Relaxed structures: V5RuGe2

In V5RuGe2, one Ru atom in 4 was replaced by Fe, Cu or Pd. All runs used one cell of 32 atoms, in which the atoms and the lattice relaxed.

V5RuGe2 (P-4m2), relaxed in r2SCAN+rVV10:
{"group": "P-4m2", "cell": {"a": 4.694, "c": 4.747}, "sites": [["Ge", "2g", 0, 0.5, 0.7579], ["Ru", "1d", 0, 0, 0.5], ["V", "1a", 0, 0, 0], ["V", "4k", 0.2513, 0.5, 0.2496]]}

V5RuGe2 (P-4m2), relaxed in HISS:
{"group": "P-4m2", "cell": {"a": 4.661, "c": 4.716}, "sites": [["Ge", "2g", 0, 0.5, 0.757], ["Ru", "1d", 0, 0, 0.5], ["V", "1a", 0, 0, 0], ["V", "4k", 0.2531, 0.5, 0.2478]]}

Fe substituting for Ru in V5RuGe2 (P-4m2), 1 in 4, relaxed in r2SCAN:
{"group": "I-4m2", "cell": {"a": 9.395, "c": 9.469}, "sites": [["Fe", "2a", 0, 0, 0], ["Ge", "8i", 0, 0.2466, 0.1266], ["Ge", "8i", 0, 0.2492, 0.6288], ["Ru", "2b", 0, 0, 0.5], ["Ru", "4f", 0, 0.5, 0.0004], ["V", "2c", 0, 0.5, 0.25], ["V", "2d", 0, 0.5, 0.75], ["V", "4e", 0, 0, 0.2454], ["V", "16j", 0.1257, 0.2496, 0.8749], ["V", "16j", 0.1257, 0.2504, 0.374]]}

Fe substituting for Ru in V5RuGe2 (P-4m2), 1 in 4, relaxed in PBEsol:
{"group": "I-4m2", "cell": {"a": 9.334, "c": 9.43}, "sites": [["Fe", "2a", 0, 0, 0], ["Ge", "8i", 0, 0.2468, 0.1268], ["Ge", "8i", 0, 0.2492, 0.629], ["Ru", "2b", 0, 0, 0.5], ["Ru", "4f", 0, 0.5, 0.0004], ["V", "2c", 0, 0.5, 0.25], ["V", "2d", 0, 0.5, 0.75], ["V", "4e", 0, 0, 0.2456], ["V", "16j", 0.1255, 0.2495, 0.8753], ["V", "16j", 0.1255, 0.2503, 0.3743]]}

Fe substituting for Ru in V5RuGe2 (P-4m2), 1 in 4, relaxed in r2SCAN+rVV10:
{"group": "I-4m2", "cell": {"a": 9.37, "c": 9.448}, "sites": [["Fe", "2a", 0, 0, 0], ["Ge", "8i", 0, 0.2466, 0.1266], ["Ge", "8i", 0, 0.2492, 0.6288], ["Ru", "2b", 0, 0, 0.5], ["Ru", "4f", 0, 0.5, 0.0004], ["V", "2c", 0, 0.5, 0.25], ["V", "2d", 0, 0.5, 0.75], ["V", "4e", 0, 0, 0.2455], ["V", "16j", 0.1255, 0.2495, 0.875], ["V", "16j", 0.1256, 0.2504, 0.3741]]}

Fe substituting for Ru in V5RuGe2 (P-4m2), 1 in 4, relaxed in HSE06:
{"group": "I-4m2", "cell": {"a": 9.347, "c": 9.424}, "sites": [["Fe", "2a", 0, 0, 0], ["Ge", "8i", 0, 0.2465, 0.1266], ["Ge", "8i", 0, 0.2489, 0.6285], ["Ru", "2b", 0, 0, 0.5], ["Ru", "4f", 0, 0.5, 0.0004], ["V", "2c", 0, 0.5, 0.25], ["V", "2d", 0, 0.5, 0.75], ["V", "4e", 0, 0, 0.2444], ["V", "16j", 0.1259, 0.2496, 0.8743], ["V", "16j", 0.1261, 0.2506, 0.3736]]}

Fe substituting for Ru in V5RuGe2 (P-4m2), 1 in 4, relaxed in HISS:
{"group": "I-4m2", "cell": {"a": 9.303, "c": 9.385}, "sites": [["Fe", "2a", 0, 0, 0], ["Ge", "8i", 0, 0.2464, 0.1264], ["Ge", "8i", 0, 0.2488, 0.6283], ["Ru", "2b", 0, 0, 0.5], ["Ru", "4f", 0, 0.5, 0.0004], ["V", "2c", 0, 0.5, 0.25], ["V", "2d", 0, 0.5, 0.75], ["V", "4e", 0, 0, 0.2436], ["V", "16j", 0.1264, 0.2496, 0.8738], ["V", "16j", 0.1264, 0.2507, 0.3735]]}

Cu substituting for Ru in V5RuGe2 (P-4m2), 1 in 4, relaxed in r2SCAN:
{"group": "I-4m2", "cell": {"a": 9.409, "c": 9.527}, "sites": [["Cu", "2a", 0, 0, 0], ["Ge", "8i", 0, 0.248, 0.1276], ["Ge", "8i", 0, 0.2508, 0.6277], ["Ru", "2b", 0, 0, 0.5], ["Ru", "4f", 0, 0.5, 0.0006], ["V", "2c", 0, 0.5, 0.25], ["V", "2d", 0, 0.5, 0.75], ["V", "4e", 0, 0, 0.2551], ["V", "16j", 0.1253, 0.2506, 0.3742], ["V", "16j", 0.1256, 0.251, 0.8731]]}

Cu substituting for Ru in V5RuGe2 (P-4m2), 1 in 4, relaxed in PBEsol:
{"group": "I-4m2", "cell": {"a": 9.345, "c": 9.49}, "sites": [["Cu", "2a", 0, 0, 0], ["Ge", "8i", 0, 0.2479, 0.1281], ["Ge", "8i", 0, 0.2508, 0.6278], ["Ru", "2b", 0, 0, 0.5], ["Ru", "4f", 0, 0.5, 0.0005], ["V", "2c", 0, 0.5, 0.25], ["V", "2d", 0, 0.5, 0.75], ["V", "4e", 0, 0, 0.255], ["V", "16j", 0.1255, 0.2507, 0.8734], ["V", "16j", 0.1255, 0.2507, 0.3744]]}

Cu substituting for Ru in V5RuGe2 (P-4m2), 1 in 4, relaxed in r2SCAN+rVV10:
{"group": "I-4m2", "cell": {"a": 9.383, "c": 9.505}, "sites": [["Cu", "2a", 0, 0, 0], ["Ge", "8i", 0, 0.2479, 0.1276], ["Ge", "8i", 0, 0.2508, 0.6276], ["Ru", "2b", 0, 0, 0.5], ["Ru", "4f", 0, 0.5, 0.0006], ["V", "2c", 0, 0.5, 0.25], ["V", "2d", 0, 0.5, 0.75], ["V", "4e", 0, 0, 0.2549], ["V", "16j", 0.1253, 0.2507, 0.3743], ["V", "16j", 0.1255, 0.2509, 0.8732]]}

Cu substituting for Ru in V5RuGe2 (P-4m2), 1 in 4, relaxed in HSE06:
{"group": "I-4m2", "cell": {"a": 9.367, "c": 9.485}, "sites": [["Cu", "2a", 0, 0, 0], ["Ge", "8i", 0, 0.2484, 0.1266], ["Ge", "8i", 0, 0.251, 0.6271], ["Ru", "2b", 0, 0, 0.5], ["Ru", "4f", 0, 0.5, 0.0006], ["V", "2c", 0, 0.5, 0.25], ["V", "2d", 0, 0.5, 0.75], ["V", "4e", 0, 0, 0.2563], ["V", "16j", 0.125, 0.2504, 0.3736], ["V", "16j", 0.1258, 0.2516, 0.8723]]}

Cu substituting for Ru in V5RuGe2 (P-4m2), 1 in 4, relaxed in HISS:
{"group": "I-4m2", "cell": {"a": 9.322, "c": 9.446}, "sites": [["Cu", "2a", 0, 0, 0], ["Ge", "8i", 0, 0.2485, 0.1262], ["Ge", "8i", 0, 0.2511, 0.627], ["Ru", "2b", 0, 0, 0.5], ["Ru", "4f", 0, 0.5, 0.0006], ["V", "2c", 0, 0.5, 0.25], ["V", "2d", 0, 0.5, 0.75], ["V", "4e", 0, 0, 0.2565], ["V", "16j", 0.1249, 0.2502, 0.3736], ["V", "16j", 0.1257, 0.2518, 0.8722]]}

Pd substituting for Ru in V5RuGe2 (P-4m2), 1 in 4, relaxed in r2SCAN:
{"group": "I-4m2", "cell": {"a": 9.423, "c": 9.549}, "sites": [["Ge", "8i", 0, 0.2509, 0.1295], ["Ge", "8i", 0, 0.2513, 0.6284], ["Pd", "2a", 0, 0, 0], ["Ru", "2b", 0, 0, 0.5], ["Ru", "4f", 0, 0.5, 0.0006], ["V", "2c", 0, 0.5, 0.25], ["V", "2d", 0, 0.5, 0.75], ["V", "4e", 0, 0, 0.2574], ["V", "16j", 0.1256, 0.25, 0.3745], ["V", "16j", 0.1261, 0.2515, 0.8735]]}

Pd substituting for Ru in V5RuGe2 (P-4m2), 1 in 4, relaxed in PBEsol:
{"group": "I-4m2", "cell": {"a": 9.36, "c": 9.511}, "sites": [["Ge", "8i", 0, 0.2509, 0.1299], ["Ge", "8i", 0, 0.2513, 0.6286], ["Pd", "2a", 0, 0, 0], ["Ru", "2b", 0, 0, 0.5], ["Ru", "4f", 0, 0.5, 0.0005], ["V", "2c", 0, 0.5, 0.25], ["V", "2d", 0, 0.5, 0.75], ["V", "4e", 0, 0, 0.2573], ["V", "16j", 0.1256, 0.2501, 0.3748], ["V", "16j", 0.1259, 0.2512, 0.8738]]}

Pd substituting for Ru in V5RuGe2 (P-4m2), 1 in 4, relaxed in r2SCAN+rVV10:
{"group": "I-4m2", "cell": {"a": 9.398, "c": 9.527}, "sites": [["Ge", "8i", 0, 0.2509, 0.1295], ["Ge", "8i", 0, 0.2513, 0.6284], ["Pd", "2a", 0, 0, 0], ["Ru", "2b", 0, 0, 0.5], ["Ru", "4f", 0, 0.5, 0.0006], ["V", "2c", 0, 0.5, 0.25], ["V", "2d", 0, 0.5, 0.75], ["V", "4e", 0, 0, 0.2573], ["V", "16j", 0.1255, 0.25, 0.3746], ["V", "16j", 0.126, 0.2514, 0.8736]]}

Pd substituting for Ru in V5RuGe2 (P-4m2), 1 in 4, relaxed in HSE06:
{"group": "I-4m2", "cell": {"a": 9.378, "c": 9.504}, "sites": [["Ge", "8i", 0, 0.2508, 0.1287], ["Ge", "8i", 0, 0.2514, 0.6281], ["Pd", "2a", 0, 0, 0], ["Ru", "2b", 0, 0, 0.5], ["Ru", "4f", 0, 0.5, 0.0008], ["V", "2c", 0, 0.5, 0.25], ["V", "2d", 0, 0.5, 0.75], ["V", "4e", 0, 0, 0.2581], ["V", "16j", 0.1256, 0.2499, 0.374], ["V", "16j", 0.1264, 0.2519, 0.8729]]}

Pd substituting for Ru in V5RuGe2 (P-4m2), 1 in 4, relaxed in HISS:
{"group": "I-4m2", "cell": {"a": 9.334, "c": 9.465}, "sites": [["Ge", "8i", 0, 0.2506, 0.1284], ["Ge", "8i", 0, 0.2512, 0.628], ["Pd", "2a", 0, 0, 0], ["Ru", "2b", 0, 0, 0.5], ["Ru", "4f", 0, 0.5, 0.0008], ["V", "2c", 0, 0.5, 0.25], ["V", "2d", 0, 0.5, 0.75], ["V", "4e", 0, 0, 0.2583], ["V", "16j", 0.1256, 0.2499, 0.3738], ["V", "16j", 0.1265, 0.2523, 0.8729]]}
